Relaxed surfaces of YReN3 (Pnma)

Miller indices refer to the conventional cell with roughly a = 5.6 Å, b = 7.8 Å, c = 5.4 Å. A slab's termination, or an adsorbate's site, needn't be the most stable one. Unless it was free, the lattice is the bulk crystal's, which may come from another functional.

A (110) slab (36 N, 12 Re and 12 Y atoms), relaxed in r2SCAN:
60
Lattice="5.3726 0 0 0 9.4871 0 0 0 28.9568" pbc="T T F"
N 4.737 0.877 7.486
N 2.317 4.092 7.518
N 1.856 9.153 7.904
Y 2.835 1.772 8.02
Re 0.364 0.129 8.741
Re 2.782 4.726 9.08
N 4.199 5.884 9.312
Y 2.712 7.816 9.631
N 1 1.464 9.89
N 3.273 3.173 9.892
N 0.328 8.123 9.94
N 3.571 0.438 10.062
N 1.498 5.483 10.197
Y 0.115 3.479 10.365
Re 5.197 6.502 11.078
Re 2.727 1.625 11.217
N 3.662 7.422 11.784
Y 5.209 9.439 11.911
N 4.857 4.882 12.137
N 4.23 2.11 12.248
N 1.555 2.977 12.22
N 2.111 0.275 12.365
Y 2.537 5.107 12.49
N 0.993 7.194 12.494
Re 5.262 3.421 13.375
Re 2.486 8.077 13.357
N 4.213 9.072 14.054
Y 2.61 1.603 14.274
N 3.028 6.484 14.348
N 3.689 3.772 14.474
N 1.002 4.601 14.483
N 0.341 1.889 14.609
Y 5.296 6.77 14.683
N 1.527 8.788 14.903
Re 5.173 0.296 15.599
Re 2.575 4.952 15.582
N 3.679 1.179 16.463
Y 5.223 3.266 16.467
N 4.797 8.098 16.592
N 4.242 5.396 16.737
N 1.543 6.263 16.708
N 2.171 3.491 16.82
Y 2.522 8.422 17.045
N 0.976 0.951 17.173
Re 0.041 6.748 17.74
Re 2.511 1.871 17.879
Y 2.801 4.894 18.592
N 4.185 2.89 18.76
N 0.884 7.935 18.895
N 3.014 0.25 19.017
N 0.587 5.2 19.064
N 3.686 6.909 19.067
Y 0.026 0.557 19.326
N 1.512 2.489 19.645
Re 0.096 3.647 19.877
Re 3.051 8.244 20.216
Y 0.149 6.601 20.937
N 4.542 8.707 21.053
N 5.003 4.281 21.439
N 2.051 7.496 21.471

A (001) slab (24 N, 8 Re and 8 Y atoms), relaxed in r2SCAN:
40
Lattice="5.5505 0 0 0 7.694 0 0 0 25.5137" pbc="T T F"
N 4.497 0.157 7.753
N 4.497 3.69 7.753
N 2.585 5.771 8.225
Y 0.249 5.771 8.487
Re 3.052 3.91 8.727
Re 3.052 7.631 8.727
Y 0.289 1.924 8.8
N 2.602 1.924 8.889
N 1.049 4.118 9.757
N 1.049 7.423 9.757
N 3.796 4.141 10.386
N 3.796 7.401 10.386
N 5.326 1.924 10.942
Y 3.004 1.924 11.289
Y 2.363 5.771 11.33
Re 5.55 0.012 11.481
Re 5.55 3.835 11.481
N 0.03 5.771 11.814
N 1.597 0.306 12.495
N 1.597 3.541 12.495
N 4.372 0.306 13.019
N 4.372 3.541 13.019
N 2.805 5.771 13.699
Re 2.775 0.012 14.033
Re 2.775 3.835 14.033
Y 0.228 1.924 14.225
Y 5.139 5.771 14.184
N 2.55 1.924 14.572
N 1.021 4.141 15.128
N 1.021 7.401 15.128
N 3.824 4.118 15.756
N 3.824 7.423 15.756
N 5.377 1.924 16.624
Y 3.064 1.924 16.714
Re 0.277 3.91 16.787
Re 0.277 7.631 16.787
Y 3.024 5.771 17.027
N 5.36 5.771 17.289
N 1.722 0.157 17.76
N 1.722 3.69 17.76

A (100) slab (24 N, 8 Re and 8 Y atoms), relaxed in r2SCAN:
40
Lattice="5.3726 0 0 0 7.694 0 0 0 25.8781" pbc="T T F"
N 1.055 4.01 7.759
N 1.055 7.531 7.759
N 3.127 5.771 8.507
Y 0.088 1.924 8.592
N 2.415 1.924 8.807
Re 2.473 3.958 8.821
Re 2.473 7.583 8.821
Y 5.3 5.771 9.072
N 4.356 0.292 9.808
N 4.356 3.555 9.808
N 1.669 4.229 10.448
N 1.669 7.312 10.448
Y 2.834 1.924 11.126
N 4.95 5.771 11.448
N 0.462 1.924 11.55
Re 5.308 3.871 11.571
Re 5.308 7.67 11.571
Y 2.678 5.771 11.971
N 3.764 0.313 12.688
N 3.764 3.534 12.688
N 1.078 4.16 13.19
N 1.078 7.381 13.19
Y 5.364 1.924 13.908
Re 2.621 0.024 14.307
Re 2.621 3.823 14.307
N 3.149 5.771 14.328
N 2.264 1.924 14.43
Y 0.148 5.771 14.752
N 4.355 0.382 15.431
N 4.355 3.465 15.431
N 1.67 4.139 16.07
N 1.67 7.402 16.07
Y 2.614 1.924 16.806
Re 5.159 0.111 17.057
Re 5.159 3.736 17.057
N 5.102 5.771 17.071
Y 2.775 5.771 17.286
N 0.441 1.924 17.371
N 3.741 0.163 18.12
N 3.741 3.684 18.12

A (121) slab (48 N, 16 Re and 16 Y atoms), relaxed in r2SCAN:
80
Lattice="7.7248 0 0 -0.2516 10.8999 0 0 0 25.8623" pbc="T T F"
N 3.791 1.633 7.808
N 7.48 3.784 7.849
N -0.173 9.214 7.838
N 3.897 7.107 7.894
N 1.957 5.358 8.371
Y 1.929 2.779 8.64
N 5.979 0.401 8.789
Y 5.638 2.818 8.801
N 1.886 10.49 8.845
Re 3.868 0.221 8.929
Re 0.215 5.185 8.878
Re 7.463 10.622 8.913
Re 3.894 5.689 9.002
Y 5.9 7.955 9.023
Y 2.001 8.127 8.987
N 5.748 5.439 9.148
N 3.552 3.811 9.849
N 0.17 7.015 9.832
N 0.575 1.494 9.924
N 4.19 9.304 9.871
N 3.744 1.058 10.542
N 0.422 4.32 10.495
N 3.444 6.605 10.493
N 7.272 9.751 10.522
N 5.925 2.714 11.041
Y 1.822 0.085 11.419
Y 5.783 0.205 11.364
N 5.744 7.638 11.548
N 1.892 8.602 11.515
Re 0.155 2.613 11.609
Y 6.168 5.296 11.61
Re -0.017 8.023 11.638
Re 3.874 8.307 11.576
Re 4.01 2.806 11.652
Y 2.145 5.207 11.774
N 2.078 2.69 12.015
N 7.595 1.047 12.704
N 4.249 4.382 12.688
N 0.379 6.464 12.653
N 4.183 9.748 12.75
N 7.53 3.811 13.112
N 4.369 1.612 13.158
N 3.609 7.095 13.209
N 7.464 9.177 13.175
N 1.91 10.869 13.847
Y 1.843 8.352 14.088
Re 4.005 5.536 14.224
Re -0.022 10.753 14.211
Re 4.084 0.046 14.254
N 2.096 4.957 14.348
Re 0.115 5.251 14.286
N 5.969 5.921 14.314
Y 5.545 8.263 14.253
Y 2.418 2.574 14.444
Y 6.182 2.454 14.498
N 5.788 10.845 14.821
N 0.496 1.601 15.321
N 4.441 3.808 15.34
N 0.544 6.954 15.369
N 3.566 9.239 15.367
N 3.665 1.165 15.938
N 7.523 4.254 15.992
N 3.819 6.544 16.03
N 0.436 9.748 16.013
N 5.965 8.12 16.714
Y 5.813 5.604 16.839
Re 0.372 2.438 16.933
Re 4.25 2.937 16.95
Y 1.987 5.432 16.875
Re 0.094 7.87 16.86
N 2.102 3.069 17.018
Re 3.773 8.374 16.984
N 5.985 2.258 17.073
Y 6.075 10.741 17.061
Y 2.059 10.78 17.222
N 2.031 8.201 17.491
N 4.162 4.345 18.025
N 0.092 6.452 17.969
N 4.232 9.775 18.013
N 0.449 1.026 18.054

A (120) slab (48 N, 16 Re and 16 Y atoms), relaxed in r2SCAN:
80
Lattice="5.3726 0 0 0 13.5066 0 0 0 27.7238" pbc="T T F"
N 2.223 5.943 7.243
N 2.943 12.561 7.179
N 4.881 3.457 8.101
Y 2.711 10.567 8.23
Y 2.653 3.914 8.385
N 4.012 8.329 8.369
Re 2.81 0.213 8.512
Re 2.725 7.021 8.541
N 1.717 1.695 8.624
N 0.497 10.495 8.558
N 4.444 0.768 9.15
N 1.354 7.867 9.425
Re 0.014 2.581 9.505
N 3.247 5.745 9.729
Re 5.225 9.304 9.762
N 2.281 12.638 9.884
Y 0.017 12.352 10.089
Y 0.082 5.96 10.255
N 3.691 10.351 10.302
N 1.206 3.916 10.356
N 3.876 3.146 10.698
N 1.031 10.259 11.18
Y 2.773 1.151 11.399
N 4.848 7.997 11.353
N 0.496 1.281 11.474
Re 2.654 4.553 11.516
Y 2.508 8.309 11.596
Re 2.653 11.336 11.711
N 4.177 12.523 11.997
N 1.665 6.19 12.055
N 4.318 5.368 12.363
N 1.512 12.518 12.711
Y 5.276 3.247 12.793
Re 0 0.235 13.035
N 2.269 3.547 12.997
Re 5.281 7.05 13.029
N 3.08 10.204 13.083
Y 0.034 10.551 13.351
N 3.772 1.302 13.478
N 1.081 8.418 13.751
N 3.767 7.727 13.973
N 1.086 1.336 14.246
Y 2.721 5.595 14.373
N 0.393 5.941 14.641
Re 2.686 2.404 14.688
Re 2.595 9.096 14.695
N 4.956 12.598 14.727
Y 2.59 12.898 14.931
N 4.199 3.628 15.013
N 1.631 10.777 15.361
N 1.491 3.622 15.727
N 4.351 9.956 15.669
Re 5.339 4.81 16.013
Y 5.194 7.837 16.128
Re 5.341 11.593 16.208
N 3.183 1.358 16.25
Y 0.087 1.488 16.325
N 2.162 8.148 16.371
N 3.717 5.887 16.544
N 1.19 12.999 17.026
N 1.004 5.795 17.422
N 3.892 12.229 17.368
Y 2.768 10.185 17.469
Y 2.703 3.794 17.635
N 4.967 3.508 17.84
Re 2.538 6.841 17.961
N 0.56 10.4 17.995
Re 2.7 0.058 18.219
N 4.04 8.279 18.299
N 1.758 1.871 18.574
N 4.404 0.944 19.1
Re 0.124 2.426 19.212
N 3.184 5.65 19.166
Re 0.039 9.125 19.183
Y 5.339 12.232 19.339
N 1.325 7.816 19.355
Y 0.025 5.579 19.494
N 2.195 12.689 19.623
N 0.257 3.584 20.545
N 4.909 10.203 20.481
